Relaxed structures: amorphous SiO2/HfO2 with an oxide layer of 50% Al and 50% Pa

Each slab has the added oxide between SiO2 below and HfO2 above. Learned potentials melted, quenched and relaxed it. DFT then relaxed only its middle, for up to 12 steps.

A slab (Al4Hf24O112Pa4Si24), relaxed in r2SCAN:
168
Lattice="10.5 0 0 0 10.5 0 0 0 29" pbc="T T F"
O 9.98 6.447 5.144
O 8.835 9.25 5.164
O 1.002 4.284 5.49
O 8.344 1.584 5.571
Si 9.176 7.733 5.782
O 4.013 0.08 5.945
O 3.7 4.014 5.907
O 8.813 4.104 5.885
O 5.351 8.254 5.938
O 2.123 1.965 6.011
Si 10.143 5.045 5.984
O 7.734 7.048 5.974
Si 8.335 0.041 6.093
O 6.27 3.27 6.156
Si 2.203 3.553 6.316
Si 7.845 2.907 6.406
O 1.362 9.98 6.369
O 6.756 10.362 6.433
O 5.545 5.747 6.526
Si 2.582 0.539 6.598
Si 5.262 9.753 6.561
Si 5.084 4.227 6.724
Si 6.294 7.138 6.655
O 10.095 8.07 7.079
O 9.394 0.018 7.348
Si 0.196 9.522 7.434
O 10.331 5.324 7.586
O 1.98 3.914 7.904
O 7.871 2.614 8.021
O 4.989 9.603 8.149
O 2.798 0.661 8.197
O 6.611 7.559 8.203
O 4.756 4.007 8.293
Si 0.583 4.335 8.633
O 10.26 2.956 8.806
O 0.914 9.46 8.883
Si 6.059 8.791 9.15
Si 8.81 2.573 9.321
Si 2.088 10.421 9.422
O 7.342 9.58 9.731
Si 4.78 4.017 9.902
O 8.807 1.14 9.996
O 3.075 9.347 10.009
O 0.599 4.828 10.185
O 6.046 4.989 10.299
O 1.612 1.052 10.434
O 8.656 3.733 10.475
O 5.308 8.338 10.531
O 5.007 2.582 10.646
O 3.468 4.638 10.666
Si 7.938 0.099 10.863
Si 3.824 8.566 11.142
Si 10.088 4.044 11.239
O 3.206 7.112 11.418
O 6.691 0.871 11.549
O 0.139 2.642 11.844
Si 1.32 1.549 11.931
Si 6.432 4.992 11.865
Si 5.852 2.156 11.999
Si 3.437 5.614 11.974
O 8.809 10.079 12.085
O 6.746 3.493 12.363
O 7.46 6.148 12.357
O 9.792 7.658 12.358
O 9.805 5.013 12.465
O 3.584 9.492 12.461
O 5.008 5.484 12.612
O 0.968 0.066 12.734
O 2.573 2.125 12.684
Si 9.046 6.362 12.885
Al 9.993 9.263 13.067
O 2.359 5.461 13.162
O 5.175 1.717 13.391
Si 2.349 9.823 13.489
O 1.493 8.473 13.823
Al 3.573 1.814 14.111
Al 2.256 6.916 14.203
O 3.959 7.317 14.297
O 8.905 6.415 14.495
O 2.904 0.267 14.62
Pa 5.854 6.649 14.677
O 9.458 9.226 14.786
O 6.456 8.773 14.943
O 6.825 4.81 14.958
O 3.279 3.262 15.078
O 10.144 4 15.152
Pa 6.933 0.179 15.397
O 1.258 6.521 15.627
Hf 9.971 7.597 15.821
O 8.007 1.782 16.042
O 5.162 0.983 16.149
Pa 1.645 3.975 16.06
Pa 8.469 4.292 16.211
O 1.115 2.08 16.378
O 5.016 6.235 16.408
O 8.626 6.536 16.919
O 7.162 10.1 17.486
O 0.209 4.985 17.654
O 7.011 4.812 17.788
O 0.031 8.053 17.754
O 3.042 2.704 17.944
O 9.54 2.848 17.916
O 2.923 5.283 17.87
O 2.925 0.13 17.952
O 10.062 0.198 17.995
Hf 4.618 1.355 18.047
O 3.03 7.831 18.073
Hf 1.29 1.255 18.238
O 6.478 2.242 18.203
Hf 8.313 1.257 18.299
Hf 4.64 6.576 18.296
O 6.482 7.466 18.266
Hf 1.378 6.582 18.39
Al 7.93 6.463 18.565
O 4.971 10.308 19.346
Hf 6.564 3.763 19.511
Hf 3.055 3.969 19.538
Hf 10.068 4.016 19.535
Hf 6.639 9.116 19.451
Hf 10.085 9.217 19.485
Hf 3.081 9.258 19.519
O 4.872 5.052 19.58
O 8.424 5.167 19.697
O 1.231 2.578 19.842
O 8.437 7.782 19.801
O 1.301 10.318 19.812
O 8.274 10.326 19.788
O 1.321 5.161 19.896
O 4.694 2.561 19.954
O 8.292 2.554 20.015
O 1.273 7.822 20.001
O 4.733 7.863 20.01
O 3.044 3.704 21.624
O 6.549 3.709 21.626
O 10.046 3.706 21.621
O 3.059 8.958 21.632
O 6.555 8.96 21.636
O 10.05 8.955 21.633
O 3.05 1.182 21.822
O 6.551 1.185 21.828
O 10.051 1.181 21.815
O 3.05 6.435 21.819
O 6.55 6.436 21.826
O 10.051 6.434 21.819
Hf 1.3 2.3 22.106
Hf 4.8 2.3 22.112
Hf 8.302 2.301 22.109
Hf 1.301 7.551 22.114
Hf 4.802 7.552 22.118
Hf 8.302 7.554 22.119
Hf 3.047 4.965 23.205
Hf 6.549 4.965 23.21
Hf 10.048 4.964 23.204
Hf 3.052 10.216 23.213
Hf 6.552 10.218 23.217
Hf 10.053 10.218 23.211
O 1.299 0.868 23.637
O 4.799 0.868 23.642
O 8.306 0.869 23.639
O 1.297 3.675 23.574
O 4.798 3.675 23.579
O 8.3 3.676 23.578
O 1.299 6.114 23.635
O 4.796 6.114 23.641
O 8.301 6.115 23.639
O 1.304 8.926 23.583
O 4.803 8.928 23.588
O 8.303 8.927 23.591

A slab (Al4Hf24O112Pa4Si24), relaxed in r2SCAN:
168
Lattice="10.5 0 0 0 10.5 0 0 0 29" pbc="T T F"
O 6.786 10.088 5.156
O 4.285 0.281 5.349
O 1.712 0.873 5.285
O 9.535 0.22 5.361
O 4.627 8.132 5.416
O 7.779 2.079 5.716
O 3.583 2.873 5.708
O 4.343 5.45 5.663
O 2.183 6.984 5.731
Si 5.308 9.598 5.767
Si 8.001 0.454 5.894
Si 3.167 1.306 5.917
O 9.868 6.897 6.04
Si 0.483 0.132 6.096
Si 3.774 6.914 6.127
O 8.024 4.979 6.307
O 0.832 9.074 6.37
Si 4.42 4.039 6.491
Si 0.841 7.464 6.519
Si 7.532 3.424 6.639
O 5.934 3.531 6.698
Si 8.569 6.41 6.93
O 7.524 7.674 7.172
O 5.565 9.463 7.364
O 7.997 10.326 7.423
O 0.487 0.898 7.543
O 3.092 1.121 7.522
O 3.866 6.94 7.772
Si 7.041 9.083 7.925
O 8.294 2.97 7.991
O 3.903 4.361 8.005
O 1.005 6.893 8.043
O 9.058 6.115 8.44
Si 1.804 0.98 8.488
Si 3.947 5.738 8.878
Si 0.045 6.039 9.079
O 0.43 4.475 9.17
O 1.908 2.412 9.264
Si 7.844 2.505 9.488
O 7.501 9.135 9.486
O 1.905 10.288 9.524
O 8.701 1.148 9.899
O 2.75 5.157 9.893
O 5.018 6.297 9.928
O 6.365 2.084 9.967
Si 1.721 3.859 9.951
O 8.166 3.87 10.332
O 10.114 9.436 10.322
Si 8.627 10.062 10.264
O 0.096 6.569 10.624
Si 1.032 10.066 10.88
O 4.864 10.351 11.296
O 1.499 3.483 11.524
O 0.564 0.965 11.584
O 6.78 5.965 11.636
Si 5.178 6.316 11.553
Si 7.625 4.579 11.672
O 2.02 9.172 11.767
O 8.033 10.018 11.8
Pa 6.232 1.21 12.038
Al 3.752 9.23 12.02
Si 10.014 6.457 12.122
O 4.611 7.684 12.24
O 9.049 5.091 12.319
O 9.037 7.697 12.342
O 4.467 5.128 12.376
Si 1.087 2.222 12.484
O 6.919 3.486 12.613
O 4.679 2.276 12.867
Si 8.26 8.912 13.042
O 2.343 1.596 13.282
O 0.411 6.073 13.408
O 0.019 2.837 13.543
O 6.798 8.581 13.601
O 3.903 9.826 13.737
O 7.036 0.954 13.929
Pa 4.995 3.96 14.051
O 9.178 9.549 14.19
Hf 9.848 4.537 14.268
Si 3.036 0.625 14.357
Hf 5.147 8.301 14.706
O 2.998 4.619 14.804
O 7.971 4.774 14.923
O 5.814 6.343 15.054
O 1.822 10.475 15.202
O 4.025 1.412 15.357
O 3.305 7.812 15.723
Pa 8.131 0.092 15.756
Si 7.184 5.871 15.842
O 5.598 3.708 15.92
O 9.851 1.114 16.007
O 0.074 5.223 16.019
O 8.21 7.118 16.028
O 5.84 9.567 16.001
Pa 2.295 5.863 16.221
O 0.609 7.719 16.255
Hf 1.875 9.2 16.62
Al 9.765 6.727 16.713
O 6.962 1.365 16.822
Hf 5.061 0.836 16.975
O 4.027 5.459 17.349
O 6.857 5.383 17.409
Hf 0.446 1.821 17.602
Al 5.375 4.245 17.641
O 3.466 10.061 17.594
O 9.478 3.099 17.718
O 2.012 3.042 17.881
O 4.718 2.536 18.047
O 0.792 10.186 17.992
O 8.518 9.901 18.07
O 1.935 6.594 18.24
O 9.407 6.575 18.425
O 5.589 10.389 18.944
O 5.613 7.235 19.034
Hf 7.456 6.514 19.202
Hf 3.898 6.341 19.349
Al 7.237 10.1 19.339
Hf 3.322 3.118 19.41
O 4.924 4.537 19.41
O 10.458 1.492 19.539
Hf 9.053 3.113 19.605
Hf 3.776 9.959 19.593
Hf 9.94 9.951 19.571
Hf 0.558 6.312 19.784
O 10.386 4.513 19.949
O 2.9 1.2 20.033
O 7.713 4.727 20.037
O 3.028 8.183 20.037
O 7.786 8.475 20.036
O 7.917 1.092 20.064
O 2.485 4.924 20.106
O 0.261 8.277 20.077
O 3.968 2.998 21.705
O 9.219 2.994 21.701
O 3.968 6.496 21.703
O 9.217 6.493 21.701
O 3.968 9.995 21.704
O 9.217 9.992 21.702
O 1.439 2.994 21.9
O 6.69 2.993 21.898
O 1.44 6.495 21.898
O 6.689 6.493 21.897
O 1.44 9.996 21.899
O 6.689 9.994 21.897
Hf 2.552 1.245 22.188
Hf 7.802 1.244 22.184
Hf 2.553 4.747 22.188
Hf 7.803 4.744 22.184
Hf 2.554 8.246 22.186
Hf 7.802 8.244 22.184
Hf 5.217 2.994 23.289
Hf 10.465 2.993 23.287
Hf 5.216 6.493 23.288
Hf 10.465 6.493 23.287
Hf 5.216 9.993 23.288
Hf 10.466 9.992 23.288
O 1.11 1.243 23.711
O 3.918 1.247 23.662
O 6.361 1.243 23.71
O 9.168 1.246 23.659
O 1.109 4.744 23.709
O 6.361 4.742 23.709
O 9.168 4.745 23.66
O 3.918 4.75 23.663
O 1.11 8.244 23.711
O 3.919 8.246 23.663
O 6.362 8.243 23.707
O 9.168 8.244 23.659

A slab (Al4Hf24O112Pa4Si24), relaxed in r2SCAN:
168
Lattice="10.5 0 0 0 10.5 0 0 0 29" pbc="T T F"
O 10.209 9.089 5.298
O 7.659 10.104 5.288
O 9.969 1.146 5.385
O 5.818 1.536 5.403
O 5.078 9.391 5.363
O 4.571 6.675 5.479
O 2.568 8.235 5.498
O 1.618 2.688 5.648
O 4.926 4.071 5.849
Si 9.177 10.267 5.818
Si 6.171 0 5.864
O 2.42 5.132 5.889
O 7.561 3.459 6.037
Si 4.148 8.184 5.952
Si 1.2 8.951 6.012
O 1.77 10.483 6.024
Si 0.911 1.338 6.154
Si 6.017 2.934 6.242
Si 4.015 5.354 6.267
Si 1.333 4.062 6.483
O 10.188 4.301 6.489
Si 8.727 3.839 7.127
O 0.701 8.116 7.316
O 6.209 0.022 7.494
O 9.097 10.41 7.458
O 4.386 8.223 7.575
O 0.667 1.459 7.754
O 5.759 2.565 7.813
O 4.184 5.686 7.876
O 1.819 3.884 8.004
O 8.077 5.046 7.988
O 8.884 2.545 8.1
Si 9.695 1.157 8.344
Si 5.887 1.155 8.604
Si 4.749 7.035 8.635
O 6.361 6.863 8.845
Si 0.97 7.788 8.851
O 1.704 6.33 8.957
O 4.322 0.891 9.05
Si 1.987 4.774 9.348
Si 7.211 5.544 9.276
O 1.992 8.89 9.47
O 10.067 7.803 9.636
O 9.783 0.845 9.922
O 6.161 4.423 9.908
O 6.802 1.228 9.95
O 3.457 4.369 9.963
O 4.179 7.482 10.055
O 8.257 6.033 10.41
Si 3.598 0.95 10.482
O 0.917 4.417 10.492
O 7.61 8.603 10.561
Si 4.811 4.034 10.723
Si 8.866 7.527 10.659
Si 3.066 8.518 10.657
O 2.179 1.553 10.808
O 4.789 2.286 11.104
O 3.749 9.953 11.097
Si 6.356 1.633 11.479
O 2.303 7.678 11.764
Pa 0.24 1.083 11.851
Si 0.898 4.402 12.132
O 4.899 4.647 12.189
O 9.196 7.815 12.223
O 7.208 2.663 12.349
O 6.128 0.365 12.433
O 10.48 3.064 12.429
O 0.869 9.873 12.398
O 2.404 4.038 12.643
Pa 7.221 8.947 12.596
O 0.42 5.758 12.793
O 5.352 7.994 12.925
O 8.799 0.383 13.206
Si 3.729 4.631 13.334
Pa 1.063 7.759 13.549
O 3.557 6.152 13.81
Si 4.297 7.588 14.125
Hf 7.689 2.055 14.253
O 3.049 8.573 14.28
O 4.158 3.724 14.575
O 7.453 8.359 14.551
O 10.17 8.72 14.727
Al 9.505 10.273 14.785
O 0.226 0.967 15.082
O 8.983 3.248 15.083
O 1.264 6.682 15.338
O 7.475 5.801 15.44
O 5.244 7.32 15.447
O 1.459 3.525 15.495
O 6.479 2.827 15.606
O 8.051 0.443 15.654
Si 6.867 7.293 15.663
Hf 0.075 2.473 16.282
Hf 4.687 3.581 16.45
Hf 1.453 5.225 16.483
Hf 8.011 4.322 16.624
O 7.298 7.801 17.107
O 10.074 4.576 17.156
O 3.331 4.881 17.268
Hf 7.553 0.345 17.646
O 6.149 4.449 17.555
O 4.231 2.049 17.662
O 8.427 2.374 17.667
O 3.426 9.316 17.923
O 0.952 9.952 17.875
O 1.189 2.181 17.977
O 5.922 9.887 18.048
Hf 2.597 0.613 18.229
O 1.319 6.053 18.375
O 8.674 9.49 18.449
O 8.245 5.75 18.459
Al 8.217 7.715 18.593
O 4.779 6.664 18.73
Hf 6.313 5.513 19.338
Hf 10.177 5.527 19.305
Hf 3.087 5.569 19.274
Pa 4.681 8.79 19.351
O 7.032 1.237 19.535
Al 8.455 2.443 19.528
O 9.798 7.567 19.492
Hf 10.459 9.7 19.463
Hf 5.217 2.247 19.584
O 9.693 1.089 19.674
Al 0.652 2.379 19.727
O 4.612 4.182 19.728
O 4.152 0.566 19.774
O 9.784 3.615 19.769
O 6.967 7.506 19.901
O 1.647 0.654 20.004
O 7.176 3.738 19.987
O 1.855 3.956 19.979
O 2.797 7.502 20.041
O 0.625 2.259 21.566
O 5.876 2.261 21.57
O 0.631 5.762 21.569
O 5.879 5.759 21.57
O 0.628 9.263 21.569
O 5.879 9.262 21.571
O 3.154 2.261 21.768
O 8.405 2.26 21.766
O 3.158 5.759 21.767
O 8.407 5.76 21.764
O 3.157 9.261 21.767
O 8.406 9.26 21.773
Hf 2.043 0.509 22.052
Hf 7.294 0.51 22.056
Hf 2.044 4.01 22.053
Hf 7.293 4.01 22.053
Hf 2.045 7.51 22.053
Hf 7.295 7.509 22.055
Hf 4.629 2.26 23.157
Hf 9.88 2.259 23.154
Hf 4.631 5.758 23.156
Hf 9.88 5.759 23.154
Hf 4.631 9.26 23.156
Hf 9.883 9.259 23.157
O 0.679 0.511 23.526
O 5.927 0.511 23.528
O 0.676 4.009 23.524
O 5.926 4.009 23.526
O 0.678 7.511 23.525
O 5.928 7.508 23.527
O 3.486 0.51 23.579
O 8.737 0.512 23.581
O 3.484 4.01 23.582
O 8.735 4.01 23.577
O 3.487 7.511 23.578
O 8.736 7.507 23.581

A slab (Al4Hf24O112Pa4Si24), relaxed in r2SCAN:
168
Lattice="10.5 0 0 0 10.5 0 0 0 30" pbc="T T F"
O 7.376 3.233 5.373
O 6.539 0.26 5.782
Si 7.037 1.801 6.159
O 9.09 5.178 6.274
O 6.461 5.6 6.328
Si 7.638 4.477 6.414
O 8.537 1.467 6.686
O 10.352 9.984 6.743
O 4.227 7.091 6.787
O 6.605 8.215 6.846
O 5.668 2.308 6.898
O 0.634 2.072 6.967
O 10.481 7.232 7.002
Si 6.073 9.755 6.998
O 4.453 9.65 7.135
Si 5.798 6.813 7.157
Si 9.944 0.983 7.273
O 2.06 8.692 7.269
O 3.15 3.108 7.364
O 0.946 4.693 7.375
Si 10.15 5.696 7.399
Si 0.469 8.68 7.519
Si 3.575 8.362 7.605
Si 1.544 3.213 7.705
O 7.687 3.846 7.912
Si 4.573 2.698 8.024
O 6.627 10.364 8.414
O 5.784 6.479 8.764
O 9.738 0.863 8.873
O 5.279 3.87 8.939
O 9.519 5.755 8.892
O 4.537 1.378 8.98
O 0.088 8.867 9.101
O 3.736 7.984 9.194
O 1.504 2.949 9.292
Si 6.876 3.673 9.297
Si 5.978 0.838 9.546
O 7.017 2.107 9.679
Si 0.038 10.358 9.896
Si 4.702 6.868 9.957
Si 8.857 5.687 10.339
O 1.413 0.677 10.426
O 7.594 4.522 10.45
O 3.914 5.575 10.581
Si 1.62 2.307 10.746
O 8.16 7.008 10.874
O 5.818 0.25 11.027
O 5.577 7.489 11.155
O 9.971 5.01 11.257
O 9.67 10.2 11.252
O 2.855 3.174 11.369
O 0.366 2.582 11.801
Si 3.34 4.699 11.864
Si 6.91 7.062 12.001
O 5.982 2.63 12.252
Al 7.067 3.937 12.315
Si 10.062 3.898 12.427
O 2.092 5.604 12.402
Si 5.886 1.025 12.485
O 6.805 5.581 12.636
O 8.623 3.214 12.708
O 7.377 0.625 13.129
Pa 9.415 0.61 13.118
O 7.253 8.129 13.109
O 4.289 4.542 13.15
O 4.651 0.624 13.397
O 0.124 4.687 13.695
Si 1.336 5.789 13.828
O 0.897 7.34 14.001
O 1.431 10.062 14.073
O 9.482 9.113 14.222
O 10.294 1.874 14.427
O 2.74 2.486 14.383
Al 8.076 7.888 14.614
Si 0.579 8.792 14.663
Hf 3.25 0.566 14.865
O 8.575 6.285 15.026
O 2.164 5.341 15.143
Pa 4.041 3.806 15.216
O 4.251 9.396 15.523
Si 9.974 2.383 15.972
O 8.411 2.791 15.963
O 7.112 8.46 15.952
O 4.551 1.799 16.127
O 0.055 3.851 16.325
O 6.566 4.284 16.325
O 0.576 8.869 16.255
Hf 8.578 4.962 16.448
O 4.481 5.571 16.412
O 7.04 0.532 16.689
O 2.505 0.524 16.884
O 10.312 1.15 16.887
Pa 5.699 9.544 16.898
O 2.771 3.527 17.082
Hf 1.446 5.135 17.164
Al 0.908 10.356 17.172
O 10.109 6.12 17.357
Si 5.662 5.185 17.481
O 7.117 6.102 17.77
O 1.997 6.962 17.839
Pa 7.224 2.224 17.965
Hf 3.464 1.953 18.147
O 5.358 3.673 18.276
O 8.563 3.862 18.364
O 5.084 0.668 18.656
O 0.751 9.525 18.673
Hf 10.493 7.576 18.767
O 4.927 5.95 18.915
O 8.398 1.037 19.054
O 6.082 8.642 19.068
O 1.662 4.785 19.194
O 1.809 1.563 19.337
Hf 7.362 7.117 19.478
O 8.781 8.646 19.467
Hf 2.994 6.81 19.555
O 9.213 6.162 19.845
O 3.563 8.681 19.854
O 3.738 2.966 20.086
O 6.893 3.174 20.3
Hf 5.167 4.324 20.345
O 1.229 7.666 20.315
Al 8.697 10.284 20.313
Hf 8.623 4.233 20.362
Hf 1.695 9.898 20.408
Hf 5.146 9.974 20.368
Hf 1.705 3.298 20.5
O 10.271 3.27 20.729
O 6.999 0.044 20.95
O 6.859 5.752 20.883
O 10.364 0.126 20.958
O 3.426 0.378 21.003
O 3.523 5.542 21.017
O 1.689 4.34 22.573
O 5.183 4.341 22.572
O 8.686 4.346 22.567
O 1.683 9.592 22.57
O 5.192 9.593 22.568
O 8.682 9.594 22.57
O 1.685 1.617 22.77
O 5.188 1.617 22.764
O 8.686 1.622 22.755
O 1.688 6.866 22.766
O 5.186 6.868 22.762
O 8.685 6.869 22.763
Hf 3.435 0.504 23.053
Hf 6.938 0.501 23.053
Hf 10.433 0.504 23.054
Hf 3.437 5.752 23.058
Hf 6.935 5.753 23.053
Hf 10.436 5.755 23.053
Hf 8.686 3.088 24.149
Hf 1.686 3.09 24.157
Hf 5.188 3.086 24.155
Hf 1.686 8.338 24.153
Hf 5.187 8.338 24.153
Hf 8.685 8.338 24.154
O 3.435 4.38 24.532
O 6.934 4.378 24.523
O 10.434 4.381 24.525
O 3.436 9.631 24.522
O 6.935 9.63 24.529
O 10.431 9.631 24.526
O 3.438 1.939 24.581
O 6.94 1.937 24.578
O 10.431 1.94 24.581
O 3.438 7.19 24.581
O 6.934 7.187 24.58
O 10.436 7.19 24.579

A slab (Al4Hf24O112Pa4Si24), relaxed in r2SCAN:
168
Lattice="10.5 0 0 0 10.5 0 0 0 29" pbc="T T F"
O 6.931 1.698 5.123
O 7.755 9.486 5.347
O 6.355 4.455 5.353
O 8.863 3.273 5.472
O 6.727 7.056 5.622
O 9.401 7.14 5.71
Si 7.271 3.165 5.767
Si 6.895 0.259 5.925
O 5.298 10.439 5.927
O 0.881 2.665 5.96
O 4.234 6.1 6.037
Si 8.002 7.991 6.009
Si 5.842 5.8 6.168
O 1.516 6.285 6.176
O 3.029 1.208 6.545
Si 10.006 3.238 6.609
O 3.01 3.944 6.567
Si 10.464 6.344 6.716
Si 2.876 5.554 6.761
Si 2.219 2.569 6.879
Si 4.367 0.51 7.13
O 10.113 4.796 7.055
O 7.133 3.147 7.38
O 7.339 0.576 7.483
O 8.03 8.326 7.593
O 6.109 5.636 7.755
O 9.803 2.257 7.928
O 5.075 1.674 8.033
O 10.271 7.116 8.14
O 4.183 9.731 8.092
Si 6.678 1.872 8.25
O 2.779 5.827 8.36
O 1.797 2.549 8.459
Si 8.895 7.682 8.798
Si 0.354 2.376 9.163
Si 6.502 5.857 9.275
O 7.828 6.735 9.551
O 2.979 7.938 9.604
Si 3.627 9.397 9.629
Si 3.491 6.426 9.705
O 6.961 1.899 9.809
O 9.264 8.875 9.82
O 6.981 4.46 9.856
O 5.118 6.434 9.883
O 2.421 10.394 9.985
O 0.229 1.103 10.12
O 0.108 3.642 10.135
Si 6.633 3.183 10.74
O 4.612 9.379 10.954
Si 1.278 0.281 11.052
O 3.002 5.745 11.083
O 5.194 3.389 11.378
Si 9.261 9.39 11.358
O 8.497 0.251 11.721
Si 10.45 3.995 11.693
O 9.406 5.225 11.734
O 0.359 9.617 11.721
O 7.604 3.093 12
O 1.97 1.205 12.196
O 8.54 8.21 12.219
O 1.264 4.505 12.443
Al 8.552 1.756 12.488
O 10.082 2.677 12.627
Si 2.684 5.221 12.574
Si 4.344 9.325 12.58
Al 5.485 4.12 12.968
O 4.571 0.375 13.096
O 2.846 8.935 13.086
O 3.703 4.117 13.192
Pa 8.604 6.399 13.233
O 6.367 5.634 13.352
O 5.364 8.338 13.399
O 2.701 6.372 13.708
Pa 3.22 1.756 13.802
O 10.45 7.371 13.888
O 5.734 2.816 14.105
O 8.273 1.831 14.246
O 9.464 4.726 14.493
O 1.712 2.829 14.603
Hf 10.234 2.819 14.834
Pa 1.762 7.95 14.754
Si 6.872 2.129 15.015
Pa 5.615 7.091 15.107
O 2.275 0.214 15.21
O 8.012 6.693 15.372
O 6.146 0.736 15.519
O 10.319 1.051 15.734
O 4.727 5.259 15.67
O 3.705 7.879 16.043
O 4.047 2.138 16.22
O 0.917 6.614 16.198
O 7.226 3.051 16.289
Hf 9.661 5.679 16.277
O 6.461 8.602 16.286
Si 1.135 0.394 16.361
O 0.068 3.766 16.626
Si 5.062 0.93 16.689
O 0.879 9.343 16.835
Hf 4.113 4.003 16.966
O 4.219 10.252 17.358
O 1.487 1.396 17.7
O 8.43 4.934 17.767
O 5.621 6.806 17.868
O 9.446 7.291 17.944
O 5.908 1.502 17.981
Hf 7.437 8.21 17.957
O 2.689 4.58 18.129
Hf 4.099 8.285 18.085
Al 0.348 2.959 18.233
O 9.216 2.198 18.316
Hf 7.376 3.085 18.311
Al 0.469 8.317 18.308
O 8.42 9.835 18.348
O 5.468 4.095 18.384
O 2.139 7.577 18.399
O 5.925 9.069 19.026
O 0.33 4.503 19.238
O 0.434 9.754 19.426
Hf 9.251 0.6 19.542
Hf 9.153 5.691 19.518
Hf 2.022 5.882 19.483
Hf 5.368 0.383 19.596
Hf 2.114 0.495 19.559
Hf 5.85 5.699 19.558
O 3.55 9.6 19.667
O 7.476 4.4 19.948
O 3.968 6.621 19.947
O 7.454 7.013 19.88
O 7.325 1.5 20.007
O 3.797 1.678 19.996
O 0.508 1.833 20.02
O 0.311 6.977 20.035
O 2.128 0.536 21.664
O 5.63 0.537 21.664
O 9.126 0.531 21.661
O 2.122 5.785 21.662
O 5.628 5.787 21.659
O 9.131 5.78 21.66
O 2.128 3.062 21.853
O 5.628 3.063 21.85
O 9.128 3.056 21.856
O 2.128 8.311 21.853
O 5.628 8.313 21.851
O 9.129 8.308 21.853
Hf 0.378 1.943 22.145
Hf 3.878 1.946 22.145
Hf 7.377 1.943 22.146
Hf 0.377 7.191 22.146
Hf 3.876 7.197 22.142
Hf 7.377 7.195 22.141
Hf 2.127 4.529 23.244
Hf 5.628 4.53 23.241
Hf 9.128 4.528 23.244
Hf 2.128 9.778 23.246
Hf 5.629 9.78 23.244
Hf 9.128 9.777 23.244
O 0.376 0.568 23.616
O 3.878 0.571 23.616
O 7.378 0.57 23.62
O 0.375 5.819 23.621
O 3.876 5.821 23.612
O 7.377 5.822 23.612
O 0.379 3.378 23.671
O 3.878 3.38 23.67
O 7.375 3.381 23.671
O 0.378 8.627 23.672
O 3.879 8.629 23.672
O 7.377 8.629 23.668
